Relaxed structures: C2/m BaBiO3(001) on Imma Zn2SnO4(011) [spinel (111)]

2 cells of BaBiO3(001) on 2 of Zn2SnO4(011), with [010] along [100]; the film is strained by +0.5% and −2.4% in the plane and +1.0% along its normal. The learned potential PET-MAD placed the film on the substrate, for up to three pairs of terminations. DFT then relaxed up to 6 Å on each side of the interface, with the rest of the substrate held and the rest of the film rigid, and the same atoms of each slab alone.

The interface (20 Ba, 20 Bi, 140 O, 20 Sn and 40 Zn atoms), relaxed in r2SCAN+rVV10:
240
Lattice="5.9844 0 0 0 10.6713 0 0 0 64.8" pbc="T T F"
O 0.385 3.166 6.772
O 3.375 8.499 6.776
O 3.368 1.16 6.907
O 0.375 6.496 6.91
Zn 1.829 2.198 7.566
Zn 4.825 7.536 7.562
Zn 4.784 2.167 7.948
Sn 0.211 4.777 7.973
Zn 1.789 7.5 7.954
Sn 3.202 10.115 7.972
O 1.658 0.525 8.998
O 3.006 3.026 9.035
O 4.651 5.859 8.996
O 0.009 8.362 9.037
O 4.524 0.464 9.217
O 5.816 3.26 9.244
O 1.532 5.799 9.219
O 2.813 8.6 9.245
Zn 3.155 4.82 9.876
Zn 0.162 10.155 9.876
Sn 3.001 1.45 10.354
Sn 0.007 6.785 10.353
Zn -0.001 3.353 11.125
Zn 2.991 8.686 11.127
O 1.611 2.333 11.67
O 4.368 2.323 11.697
O 5.977 5.226 11.689
O 1.374 7.657 11.695
O 4.604 7.669 11.672
O 2.985 10.561 11.689
O 3.014 4.961 11.834
O 0.022 10.297 11.834
Zn 1.496 0.585 12.94
Zn 4.488 0.585 12.94
Sn 2.992 3.253 12.94
Zn 1.496 5.92 12.94
Zn 4.488 5.92 12.94
Sn 0 8.588 12.94
O 2.992 1.537 14.045
O 0 6.873 14.045
O 0 1.331 14.193
O 1.593 4.168 14.202
O 4.391 4.168 14.202
O 2.992 6.667 14.193
O 1.399 9.504 14.202
O 4.585 9.504 14.202
Zn 0 3.172 14.919
Zn 2.992 8.508 14.919
Sn 2.992 5.075 15.47
Sn 0 10.41 15.47
Zn 2.992 1.641 16.021
Zn 0 6.977 16.021
O 1.399 0.645 16.738
O 4.585 0.645 16.738
O 2.992 3.482 16.747
O 1.593 5.981 16.738
O 4.391 5.981 16.738
O 0 8.818 16.747
O 0 3.276 16.895
O 2.992 8.612 16.895
Sn 0 1.561 18
Zn 1.496 4.229 18
Zn 4.488 4.229 18
Sn 2.992 6.897 18
Zn 1.496 9.565 18
Zn 4.488 9.565 18
O 2.992 5.181 19.105
O 0 10.517 19.105
O 1.399 2.477 19.262
O 4.585 2.477 19.262
O 0 4.975 19.254
O 1.593 7.812 19.262
O 4.391 7.812 19.262
O 2.992 10.311 19.254
Zn 2.992 1.48 19.979
Zn 0 6.816 19.979
Sn 0 3.383 20.53
Sn 2.992 8.719 20.53
Zn 2.992 5.286 21.081
Zn 0 10.621 21.081
O 0 1.791 21.807
O 1.399 4.289 21.799
O 4.585 4.289 21.799
O 2.992 7.126 21.807
O 1.593 9.625 21.799
O 4.391 9.625 21.799
O 2.992 1.585 21.955
O 0 6.921 21.955
Zn 1.496 2.537 23.061
Zn 4.488 2.537 23.061
Sn 0 5.205 23.061
Zn 1.496 7.873 23.061
Zn 4.488 7.873 23.061
Sn 2.992 10.541 23.061
O 0 3.49 24.166
O 2.992 8.825 24.166
O 1.593 0.785 24.322
O 4.391 0.785 24.322
O 2.992 3.284 24.314
O 1.399 6.121 24.322
O 4.585 6.121 24.322
O 0 8.619 24.314
Zn 2.992 5.125 25.04
Zn 0 10.46 25.04
Sn 2.992 1.692 25.591
Sn 0 7.027 25.591
Zn 0 3.594 26.142
Zn 2.992 8.93 26.142
O 1.409 7.94 26.85
O 4.577 7.936 26.847
O 2.986 0.092 26.852
O 1.589 2.598 26.87
O 4.404 2.603 26.863
O 0.007 5.427 26.861
O 3.012 5.256 27.012
O 5.972 10.588 27.015
Zn 4.507 0.824 28.086
Sn 2.996 3.556 28.113
Sn 5.981 8.85 28.085
Zn 1.492 0.815 28.155
Zn 1.513 6.132 28.176
Zn 4.497 6.145 28.159
O 3.027 1.773 29.096
O 0.019 7.116 29.124
O 4.535 9.702 29.336
O 1.355 9.791 29.338
O 1.629 4.416 29.381
O 4.394 4.375 29.426
O 3.026 6.836 29.445
O 0.048 1.483 29.549
Zn 0.054 3.401 29.669
Zn 2.888 8.7 29.652
Sn 5.764 10.502 30.822
Zn 3.392 2.104 30.916
Sn 3.119 5.408 31.009
Zn 0.047 7.075 31.076
O 4.371 0.781 31.799
O 0.354 8.92 31.767
O 2.918 3.593 31.917
O 1.527 6.146 31.959
O 4.639 6.149 31.999
Bi 0.696 4.03 33.012
O 0.978 2.007 33.871
Ba 3.807 1.756 34.123
Ba 0.898 7.937 34.109
O 5.124 4.209 34.542
O 1.896 4.855 34.518
O 2.346 10.074 34.624
O 5.3 10.106 34.602
Bi 3.776 5.712 35.217
Bi 0.826 0.52 35.395
O 2.2 1.629 36.588
O 5.376 1.616 36.562
O 5.356 7.067 36.596
Ba 0.756 4.065 36.7
O 2.363 7.15 36.695
Ba 3.842 9.45 36.685
O 3.663 4.513 36.947
O 0.797 9.713 37.155
Bi 3.785 2.417 37.858
Bi 0.821 7.754 37.9
O 3.799 0.355 38.835
O 0.807 5.69 38.835
Ba 0.796 0.704 39.187
Ba 3.789 6.039 39.187
O 2.25 3.147 39.409
O 5.311 3.135 39.429
O 2.318 8.471 39.429
O 5.242 8.482 39.409
Bi 0.8 4.269 40.43
Bi 3.793 9.605 40.43
O 5.266 0.068 41.432
O 2.274 5.404 41.432
O 2.344 0.046 41.462
O 5.336 5.382 41.462
Ba 3.796 2.5 41.674
Ba 0.804 7.836 41.674
O 0.788 2.853 42.027
O 3.781 8.188 42.027
Bi 0.8 0.737 42.982
Bi 3.792 6.073 42.982
O 3.799 3.96 43.938
O 0.807 9.296 43.938
Ba 0.796 4.309 44.291
Ba 3.789 9.645 44.291
O 2.318 1.405 44.532
O 5.242 1.417 44.512
O 5.311 6.741 44.532
O 2.25 6.753 44.512
Bi 3.793 2.539 45.533
Bi 0.8 7.875 45.533
O 5.266 3.674 46.536
O 2.274 9.009 46.536
O 2.344 3.652 46.565
O 5.336 8.988 46.565
Ba 0.804 0.77 46.777
Ba 3.796 6.106 46.777
O 3.781 1.123 47.13
O 0.788 6.458 47.13
Bi 0.8 4.343 48.086
Bi 3.792 9.678 48.086
O 0.807 2.231 49.041
O 3.799 7.566 49.041
Ba 3.789 2.579 49.394
Ba 0.796 7.915 49.394
O 2.318 5.011 49.636
O 5.242 5.023 49.615
O 5.311 10.346 49.636
O 2.25 10.358 49.615
Bi 0.8 0.809 50.637
Bi 3.793 6.145 50.637
O 2.274 1.944 51.639
O 5.266 7.279 51.639
O 5.336 1.922 51.668
O 2.344 7.258 51.668
Ba 0.804 4.376 51.881
Ba 3.796 9.711 51.881
O 3.781 4.729 52.234
O 0.788 10.064 52.234
Bi 3.783 2.647 53.183
Bi 0.763 7.964 53.234
O 0.737 5.871 54.124
O 3.703 0.459 54.182
Ba 0.808 0.876 54.381
Ba 3.704 6.275 54.566
O 5.332 3.237 54.713
O 2.209 3.282 54.687
O 5.162 8.639 54.685
O 2.161 8.697 54.977
Bi 0.754 4.432 55.703
Bi 3.756 9.829 55.814
O 5.28 0.58 56.582
O 5.204 5.426 56.622
O 2.329 0.585 56.727
O 2.237 5.45 56.651
Ba 3.737 3.188 56.947
Ba 0.585 7.656 56.968
O 4.031 8.591 57.355
O 0.775 2.944 57.462
Bi 0.744 0.97 57.999

The strained slab of C2/m BaBiO3(001) alone (20 Ba, 20 Bi and 60 O atoms), relaxed in r2SCAN+rVV10:
100
Lattice="5.9844 0 0 0 10.6713 0 0 0 38.4" pbc="T T F"
Bi 0.62 4.167 6.737
O 1.037 2.281 7.437
O 4.12 7.223 7.441
Ba 3.782 1.796 7.782
Ba 0.795 7.998 7.871
O 4.96 4.294 7.983
O 1.812 5.225 8.043
O 2.312 10.271 8.135
O 5.291 10.34 8.06
Bi 3.771 5.953 8.939
Bi 0.81 0.622 9.055
O 5.387 6.856 10.007
O 2.436 7.237 10.011
O 2.239 1.749 10.114
O 5.346 1.792 10.059
Ba 3.84 9.491 10.204
Ba 0.747 4.194 10.331
O 3.593 4.561 10.487
O 0.733 9.835 10.604
Bi 0.828 7.764 11.537
Bi 3.782 2.418 11.563
O 3.808 0.339 12.508
O 0.815 5.675 12.508
Ba 0.805 0.689 12.861
Ba 3.797 6.024 12.861
O 2.259 3.132 13.082
O 5.319 3.12 13.102
O 2.327 8.456 13.102
O 5.251 8.467 13.082
Bi 0.809 4.254 14.104
Bi 3.801 9.59 14.104
O 2.353 0.031 15.135
O 5.275 0.053 15.106
O 2.283 5.388 15.106
O 5.345 5.367 15.135
Ba 3.805 2.485 15.348
Ba 0.812 7.821 15.348
O 0.797 2.837 15.701
O 3.79 8.173 15.701
Bi 0.809 0.722 16.656
Bi 3.801 6.058 16.656
O 3.808 3.945 17.611
O 0.815 9.281 17.611
Ba 0.805 4.294 17.964
Ba 3.797 9.63 17.964
O 2.327 1.39 18.206
O 5.251 1.402 18.185
O 2.259 6.737 18.185
O 5.319 6.726 18.206
Bi 3.801 2.524 19.207
Bi 0.809 7.86 19.207
O 2.353 3.637 20.238
O 5.275 3.658 20.209
O 2.283 8.994 20.209
O 5.345 8.973 20.238
Ba 0.812 0.755 20.451
Ba 3.805 6.091 20.451
O 3.79 1.108 20.804
O 0.797 6.443 20.804
Bi 0.809 4.328 21.759
Bi 3.801 9.663 21.759
O 0.815 2.215 22.715
O 3.808 7.551 22.715
Ba 3.797 2.564 23.067
Ba 0.805 7.9 23.067
O 2.327 4.996 23.309
O 5.251 5.007 23.289
O 2.259 10.343 23.289
O 5.319 10.331 23.309
Bi 0.809 0.794 24.31
Bi 3.801 6.13 24.31
O 2.283 1.928 25.312
O 5.345 1.907 25.342
O 2.353 7.243 25.342
O 5.275 7.264 25.312
Ba 0.812 4.361 25.554
Ba 3.805 9.696 25.554
O 3.79 4.713 25.907
O 0.797 10.049 25.907
Bi 3.792 2.631 26.857
Bi 0.772 7.948 26.908
O 0.746 5.856 27.798
O 3.712 0.444 27.855
Ba 0.817 0.86 28.055
Ba 3.713 6.26 28.24
O 5.341 3.222 28.387
O 2.217 3.266 28.36
O 5.171 8.623 28.359
O 2.17 8.682 28.65
Bi 0.762 4.417 29.376
Bi 3.765 9.814 29.487
O 5.289 0.565 30.256
O 2.246 5.434 30.325
O 5.213 5.411 30.296
O 2.338 0.57 30.401
Ba 3.745 3.172 30.62
Ba 0.594 7.641 30.642
O 4.04 8.576 31.029
O 0.783 2.929 31.135
Bi 0.753 0.954 31.673

The interface (20 Ba, 20 Bi, 140 O, 20 Sn and 40 Zn atoms), relaxed in r2SCAN+rVV10:
240
Lattice="5.9844 0 0 0 10.6713 0 0 0 64.8" pbc="T T F"
O 5.638 3.156 6.566
O 2.613 8.488 6.585
O 2.659 1.161 6.713
O 5.6 6.487 6.703
Zn 1.146 7.531 7.336
Zn 4.21 2.187 7.413
Zn 1.227 2.18 7.734
Zn 4.189 7.495 7.749
Sn 5.777 4.772 7.771
Sn 2.795 10.119 7.772
O 4.338 0.532 8.812
O 2.949 3.024 8.829
O 1.332 5.837 8.797
O 0.009 8.357 8.831
O 1.465 0.47 9.011
O 0.108 3.233 9.042
O 4.453 5.805 9.015
O 3.205 8.623 9.052
Zn 2.838 4.819 9.679
Zn 5.829 10.152 9.672
Sn 0.001 6.785 10.149
Sn 2.984 1.45 10.155
Zn 5.981 3.354 10.924
Zn 2.993 8.69 10.931
O 1.613 2.323 11.492
O 4.37 2.333 11.475
O 0.008 5.227 11.49
O 1.383 7.667 11.473
O 4.613 7.655 11.492
O 2.994 10.564 11.494
O 2.97 4.962 11.636
O 5.96 10.295 11.633
Zn 1.496 0.585 12.741
Zn 4.488 0.585 12.741
Sn 2.992 3.253 12.741
Zn 1.496 5.92 12.741
Zn 4.488 5.92 12.741
Sn 0 8.588 12.741
O 2.992 1.537 13.846
O 0 6.873 13.846
O 0 1.331 13.994
O 1.593 4.168 14.002
O 4.391 4.168 14.002
O 2.992 6.667 13.994
O 1.399 9.504 14.002
O 4.585 9.504 14.002
Zn 0 3.172 14.72
Zn 2.992 8.508 14.72
Sn 2.992 5.075 15.271
Sn 0 10.41 15.271
Zn 2.992 1.641 15.822
Zn 0 6.977 15.822
O 1.399 0.645 16.539
O 4.585 0.645 16.539
O 2.992 3.482 16.547
O 1.593 5.981 16.539
O 4.391 5.981 16.539
O 0 8.818 16.547
O 0 3.276 16.695
O 2.992 8.612 16.695
Sn 0 1.561 17.801
Zn 1.496 4.229 17.801
Zn 4.488 4.229 17.801
Sn 2.992 6.897 17.801
Zn 1.496 9.565 17.801
Zn 4.488 9.565 17.801
O 2.992 5.181 18.906
O 0 10.517 18.906
O 1.399 2.477 19.063
O 4.585 2.477 19.063
O 0 4.975 19.055
O 1.593 7.812 19.063
O 4.391 7.812 19.063
O 2.992 10.311 19.055
Zn 2.992 1.48 19.78
Zn 0 6.816 19.78
Sn 0 3.383 20.331
Sn 2.992 8.719 20.331
Zn 2.992 5.286 20.882
Zn 0 10.621 20.882
O 0 1.791 21.608
O 1.399 4.289 21.599
O 4.585 4.289 21.599
O 2.992 7.126 21.608
O 1.593 9.625 21.599
O 4.391 9.625 21.599
O 2.992 1.585 21.756
O 0 6.921 21.756
Zn 1.496 2.537 22.861
Zn 4.488 2.537 22.861
Sn 0 5.205 22.861
Zn 1.496 7.873 22.861
Zn 4.488 7.873 22.861
Sn 2.992 10.541 22.861
O 0 3.49 23.967
O 2.992 8.825 23.967
O 1.593 0.785 24.123
O 4.391 0.785 24.123
O 2.992 3.284 24.115
O 1.399 6.121 24.123
O 4.585 6.121 24.123
O 0 8.619 24.115
Zn 2.992 5.125 24.84
Zn 0 10.46 24.84
Sn 2.992 1.692 25.392
Sn 0 7.027 25.392
Zn 0 3.594 25.943
Zn 2.992 8.93 25.943
O 4.384 2.585 26.646
O 0.006 5.412 26.629
O 1.427 7.947 26.642
O 3.008 0.095 26.671
O 1.586 2.577 26.668
O 4.579 7.946 26.658
O 2.933 5.246 26.841
O 0.024 10.542 26.855
Zn 1.497 0.84 27.889
Zn 4.549 0.864 27.868
Sn 2.977 3.504 27.913
Zn 4.529 6.154 27.912
Sn 0.035 8.792 27.944
Zn 1.507 6.108 28.052
O 0.055 7.071 28.918
O 3.034 1.723 28.978
O 4.436 4.389 28.995
O 0.037 1.683 29.199
O 4.652 9.739 29.23
O 1.409 9.74 29.26
O 1.769 4.337 29.351
O 3.141 6.818 29.404
Zn 3.029 8.685 29.522
Zn 0.026 3.602 29.914
Sn 0.017 0.148 30.477
Sn 3.363 5.162 30.625
Zn 3.012 1.219 30.812
O 5.088 4.394 31.479
O 4.511 0.48 31.708
O 1.463 0.61 31.734
O 2.133 5.426 32.074
Zn 0.426 4.678 32.939
Bi 2.821 9.506 33.084
Ba 5.841 1.048 34.104
O 3.074 0.522 34.244
O 1.305 3.384 34.206
O 5.862 6.058 34.195
O 1.057 9.154 34.184
Ba 3.144 5.77 34.408
O 4.426 3.326 34.455
O 4.03 8.441 34.491
Bi 2.844 2.448 35.379
Bi 5.892 7.779 35.389
O 1.31 1.469 36.419
O 1.616 7.029 36.351
Ba 5.926 4.208 36.561
O 4.164 1.453 36.728
Ba 2.816 9.628 36.678
O 2.757 4.061 36.785
O 4.702 6.631 36.751
O 5.773 9.338 36.832
Bi 5.817 0.695 37.941
Bi 2.913 6.046 37.954
O 5.871 2.776 38.894
O 2.878 8.112 38.894
Ba 2.868 2.427 39.246
Ba 5.86 7.763 39.246
O 1.33 5.32 39.468
O 4.39 5.332 39.488
O 1.398 10.667 39.488
O 4.322 10.656 39.468
Bi 5.864 4.197 40.489
Bi 2.872 9.533 40.489
O 1.353 3.063 41.492
O 4.416 3.085 41.521
O 1.423 8.42 41.521
O 4.346 8.399 41.492
Ba 5.868 0.631 41.733
Ba 2.876 5.967 41.733
O 2.86 0.278 42.087
O 5.853 5.614 42.087
Bi 2.872 2.394 43.042
Bi 5.864 7.73 43.042
O 2.878 4.506 43.997
O 5.871 9.842 43.997
Ba 5.86 4.157 44.35
Ba 2.868 9.493 44.35
O 1.33 1.714 44.571
O 4.39 1.726 44.592
O 4.322 7.05 44.571
O 1.398 7.062 44.592
Bi 5.864 0.592 45.593
Bi 2.872 5.927 45.593
O 1.423 4.815 46.624
O 4.346 4.793 46.595
O 1.353 10.129 46.595
O 4.416 10.15 46.624
Ba 2.876 2.361 46.837
Ba 5.868 7.697 46.837
O 5.853 2.008 47.19
O 2.86 7.344 47.19
Bi 5.864 4.124 48.145
Bi 2.872 9.46 48.145
O 2.878 0.901 49.101
O 5.871 6.236 49.101
Ba 5.86 0.552 49.453
Ba 2.868 5.887 49.453
O 4.322 3.444 49.675
O 1.398 3.456 49.695
O 1.33 8.78 49.675
O 4.39 8.792 49.695
Bi 2.872 2.322 50.696
Bi 5.864 7.657 50.696
O 1.423 1.209 51.728
O 4.346 1.188 51.698
O 1.353 6.523 51.698
O 4.416 6.545 51.728
Ba 5.868 4.091 51.94
Ba 2.876 9.427 51.94
O 2.86 3.738 52.293
O 5.853 9.074 52.293
Bi 5.855 0.484 53.242
Bi 2.835 5.839 53.294
O 5.775 2.672 54.241
O 2.808 7.931 54.184
Ba 2.88 2.256 54.441
Ba 5.776 7.527 54.625
O 1.25 5.164 54.745
O 4.28 10.521 54.746
O 1.419 10.565 54.772
O 4.233 5.105 55.036
Bi 2.825 9.37 55.762
Bi 5.828 3.974 55.873
O 1.368 2.551 56.642
O 1.292 8.376 56.682
O 4.309 8.353 56.711
O 4.401 2.546 56.787
Ba 2.656 6.146 57.027
Ba 5.808 10.615 57.006
O 0.118 5.211 57.414
O 2.846 0.187 57.521
Bi 2.816 2.162 58.059

The interface (20 Ba, 20 Bi, 140 O, 20 Sn and 40 Zn atoms), relaxed in r2SCAN+rVV10:
240
Lattice="5.9844 0 0 0 10.6713 0 0 0 64.8" pbc="T T F"
O 1.141 1.829 6.653
O 4.209 2.967 6.651
O 1.849 7.165 6.651
O 4.768 8.301 6.653
Zn 2.827 1.986 7.349
Zn 0.166 7.317 7.347
Sn 5.843 2.857 7.675
Sn 3.134 8.191 7.675
Zn 2.961 4.968 8.645
Zn 0.034 10.305 8.646
O 1.291 4.007 8.882
O 1.703 9.341 8.881
O 4.59 4.036 9.113
O 4.386 9.373 9.113
O 5.865 1.467 9.185
O 3.105 6.803 9.185
O 2.933 1.401 9.264
O 0.055 6.736 9.264
Zn 1.426 2.261 10.346
Sn 0.003 4.966 10.268
Zn 1.562 7.598 10.345
Sn 2.99 10.302 10.267
Zn 4.45 2.323 10.378
Zn 4.523 7.658 10.377
O 0.018 3.263 11.423
O 2.971 8.599 11.422
O 1.583 0.518 11.566
O 4.378 0.527 11.59
O 2.961 3.04 11.589
O 1.408 5.852 11.567
O 4.598 5.862 11.591
O 0.026 8.376 11.59
Zn 2.992 4.864 12.298
Zn 0 10.199 12.298
Sn 2.992 1.431 12.849
Sn 0 6.766 12.849
Zn 0 3.333 13.4
Zn 2.992 8.669 13.4
O 1.593 2.337 14.118
O 4.391 2.337 14.118
O 0 5.174 14.126
O 1.399 7.672 14.118
O 4.585 7.672 14.118
O 2.992 10.51 14.126
O 2.992 4.968 14.274
O 0 10.304 14.274
Zn 1.496 0.585 15.379
Zn 4.488 0.585 15.379
Sn 2.992 3.253 15.379
Zn 1.496 5.92 15.379
Zn 4.488 5.92 15.379
Sn 0 8.588 15.379
O 2.992 1.537 16.485
O 0 6.873 16.485
O 0 1.331 16.633
O 1.593 4.168 16.641
O 4.391 4.168 16.641
O 2.992 6.667 16.633
O 1.399 9.504 16.641
O 4.585 9.504 16.641
Zn 0 3.172 17.358
Zn 2.992 8.508 17.358
Sn 2.992 5.075 17.91
Sn 0 10.41 17.91
Zn 2.992 1.641 18.461
Zn 0 6.977 18.461
O 1.399 0.645 19.178
O 4.585 0.645 19.178
O 2.992 3.482 19.186
O 1.593 5.981 19.178
O 4.391 5.981 19.178
O 0 8.818 19.186
O 0 3.276 19.334
O 2.992 8.612 19.334
Sn 0 1.561 20.44
Zn 1.496 4.229 20.44
Zn 4.488 4.229 20.44
Sn 2.992 6.897 20.44
Zn 1.496 9.565 20.44
Zn 4.488 9.565 20.44
O 2.992 5.181 21.545
O 0 10.517 21.545
O 1.399 2.477 21.702
O 4.585 2.477 21.702
O 0 4.975 21.693
O 1.593 7.812 21.702
O 4.391 7.812 21.702
O 2.992 10.311 21.693
Zn 2.992 1.48 22.419
Zn 0 6.816 22.419
Sn 0 3.383 22.97
Sn 2.992 8.719 22.97
Zn 2.992 5.286 23.521
Zn 0 10.621 23.521
O 0 1.791 24.247
O 1.399 4.289 24.238
O 4.585 4.289 24.238
O 2.992 7.126 24.247
O 1.593 9.625 24.238
O 4.391 9.625 24.238
O 2.992 1.585 24.395
O 0 6.921 24.395
Zn 1.496 2.537 25.5
Zn 4.488 2.537 25.5
Sn 0 5.205 25.5
Zn 1.496 7.873 25.5
Zn 4.488 7.873 25.5
Sn 2.992 10.541 25.5
O 5.959 3.48 26.578
O 2.981 8.828 26.59
O 4.618 6.139 26.743
O 1.601 0.783 26.761
O 4.378 0.781 26.791
O 3.009 3.26 26.767
O 1.424 6.112 26.752
O 0.028 8.583 26.779
Zn 3.031 5.129 27.394
Zn 0 10.438 27.437
Sn 2.984 1.685 28.057
Sn 0.079 6.978 28.076
Zn 5.712 3.591 28.526
Zn 2.826 8.936 28.54
O 1.374 2.614 29.139
O 4.449 7.945 29.157
O 2.879 0.081 29.329
O 2.978 5.228 29.344
O 5.863 5.37 29.262
O 1.267 8.051 29.407
O 5.908 10.609 29.407
O 4.202 2.611 29.482
Zn 1.244 0.915 30.345
Zn 4.322 6.176 30.259
Sn 2.536 3.647 30.461
Sn 5.699 8.851 30.477
Zn 4.052 0.781 30.862
O 2.498 1.863 31.511
O 5.337 7.146 31.626
O 4.974 10.087 31.821
O 1.989 4.742 31.985
Zn 0.313 5.624 32.479
Bi 2.821 7.338 33.14
O 5.207 4.473 33.592
O 2.412 9.189 33.957
Ba 2.609 3.234 34.131
O 1.123 6.528 34.168
Ba 5.594 9.472 34.279
O 4.109 1.057 34.618
O 1.046 1.081 34.653
O 4.127 6.969 34.698
Bi 5.532 5.438 35.416
Bi 2.575 0.081 35.534
O 1.036 4.201 36.229
O 4.087 4.298 36.414
O 3.982 9.583 36.582
Ba 5.556 1.851 36.687
O 1.164 9.63 36.668
Ba 2.516 7.223 36.806
O 5.729 6.782 37
O 2.614 1.529 37.138
Bi 2.544 3.574 37.962
Bi 5.541 8.96 38.035
O 5.534 0.36 38.966
O 2.542 5.695 38.966
Ba 2.532 0.011 39.319
Ba 5.524 5.346 39.319
O 0.993 2.903 39.54
O 3.986 8.239 39.54
O 4.054 2.915 39.56
O 1.062 8.251 39.56
Bi 5.528 1.781 40.561
Bi 2.536 7.117 40.561
O 1.017 0.647 41.564
O 4.079 0.668 41.593
O 1.087 6.004 41.593
O 4.009 5.982 41.564
Ba 2.539 3.55 41.805
Ba 5.531 8.886 41.805
O 5.516 3.197 42.158
O 2.524 8.533 42.158
Bi 5.527 5.313 43.114
Bi 2.535 10.649 43.114
O 2.542 2.09 44.069
O 5.534 7.425 44.069
Ba 5.524 1.741 44.422
Ba 2.532 7.076 44.422
O 3.986 4.633 44.643
O 0.993 9.969 44.643
O 1.062 4.645 44.663
O 4.054 9.981 44.663
Bi 2.536 3.511 45.665
Bi 5.528 8.846 45.665
O 1.087 2.398 46.696
O 4.009 2.377 46.667
O 1.017 7.712 46.667
O 4.079 7.734 46.696
Ba 5.531 5.28 46.909
Ba 2.539 10.616 46.909
O 2.524 4.927 47.262
O 5.516 10.263 47.262
Bi 5.527 1.707 48.217
Bi 2.535 7.043 48.217
O 5.534 3.82 49.173
O 2.542 9.155 49.173
Ba 2.532 3.471 49.525
Ba 5.524 8.806 49.525
O 3.986 1.028 49.746
O 0.993 6.363 49.746
O 1.062 1.039 49.767
O 4.054 6.375 49.767
Bi 5.528 5.241 50.768
Bi 2.536 10.576 50.768
O 1.017 4.106 51.77
O 4.079 4.128 51.8
O 4.009 9.442 51.77
O 1.087 9.463 51.8
Ba 5.531 1.674 52.012
Ba 2.539 7.01 52.012
O 2.524 1.322 52.365
O 5.516 6.657 52.365
Bi 5.519 8.739 53.314
Bi 2.499 3.422 53.365
O 5.439 0.256 54.313
O 2.472 5.515 54.256
Ba 2.543 10.51 54.513
Ba 5.44 5.11 54.697
O 0.913 2.747 54.816
O 1.083 8.148 54.844
O 3.944 8.104 54.818
O 3.897 2.688 55.108
Bi 2.489 6.954 55.834
Bi 5.491 1.557 55.945
O 1.031 0.134 56.714
O 3.972 5.936 56.783
O 0.955 5.959 56.754
O 4.065 0.13 56.859
Ba 2.32 3.729 57.099
Ba 5.472 8.198 57.078
O 5.766 2.794 57.486
O 2.51 8.441 57.593
Bi 2.479 10.416 58.131
